Relaxed structures: Pnma ScAlO3(001) on P21/m HfS3(001)

1 cell of ScAlO3(001) on 2 of HfS3(001), with [100] along [100]; the film is strained by +0.0% and −2.5% in the plane and +0.9% along its normal. The learned potential PET-MAD placed the film on the substrate, for up to three pairs of terminations. DFT then relaxed up to 6 Å on each side of the interface, with the rest of the substrate held and the rest of the film rigid, and the same atoms of each slab alone.

The strained slab of Pnma ScAlO3(001) alone (16 Al, 48 O and 16 Sc atoms), relaxed in r2SCAN+rVV10:
80
Lattice="0 5.0957 0 -7.1818 0 0 0 0 33.6" pbc="T T F"
O -6.452 3.269 7.268
O -2.512 3.269 7.268
O -4.482 4.853 7.567
Sc -0.892 2.347 7.968
Sc -4.482 2.747 7.964
Al -6.229 4.88 8.145
Al -2.734 4.879 8.145
O -0.891 0.234 8.184
O -5.84 1.411 9.047
O -3.123 1.412 9.046
O -5.916 4.037 9.726
O -3.046 4.037 9.726
O -0.891 2.685 9.975
Sc -4.482 0.247 10.463
Al -6.267 2.435 10.566
Al -2.697 2.435 10.566
Sc -0.891 4.64 10.738
O -4.482 2.229 11.177
O -6.734 0.911 11.551
O -2.229 0.912 11.551
O -2.23 3.45 12.114
O -6.734 3.451 12.113
O -4.479 4.782 12.485
Sc -0.891 2.122 12.974
Al -6.278 4.999 13.071
Al -2.687 4.998 13.072
Sc -4.482 2.779 13.169
O -0.895 0.121 13.658
O -5.847 1.452 14.031
O -3.13 1.464 14.027
O -5.846 3.999 14.597
O -3.128 4.012 14.603
O -0.896 2.667 14.971
Sc -4.483 0.232 15.46
Al -6.279 2.451 15.558
Al -2.687 2.45 15.558
Sc -0.891 4.67 15.653
O -4.479 2.235 16.144
O -6.708 0.902 16.518
O -2.245 0.89 16.514
O -2.246 3.438 17.088
O -6.711 3.451 17.082
O -4.479 4.782 17.456
Sc -0.891 2.122 17.946
Al -6.278 4.999 18.043
Al -2.687 4.998 18.044
Sc -4.482 2.779 18.141
O -0.895 0.121 18.63
O -5.847 1.452 19.003
O -3.13 1.464 18.999
O -5.846 3.999 19.569
O -3.128 4.012 19.575
O -0.896 2.667 19.943
Sc -4.483 0.232 20.432
Al -6.279 2.451 20.529
Al -2.687 2.45 20.53
Sc -0.891 4.67 20.625
O -4.479 2.235 21.116
O -6.734 0.903 21.488
O -2.229 0.901 21.486
O -6.737 3.46 22.041
O -2.227 3.46 22.043
O -4.482 4.777 22.422
Sc -0.891 2.097 22.862
Al -6.267 4.981 23.032
Al -2.696 4.981 23.031
Sc -4.481 2.79 23.141
O -0.891 0.134 23.623
O -5.919 1.488 23.881
O -3.044 1.489 23.881
O -5.838 3.956 24.548
O -3.124 3.957 24.551
O -0.891 2.787 25.444
Al -6.226 2.333 25.465
Al -2.737 2.333 25.466
Sc -4.482 0.191 25.621
Sc -0.893 4.9 25.629
O -4.482 2.312 26.045
O -6.449 0.71 26.341
O -2.516 0.713 26.342
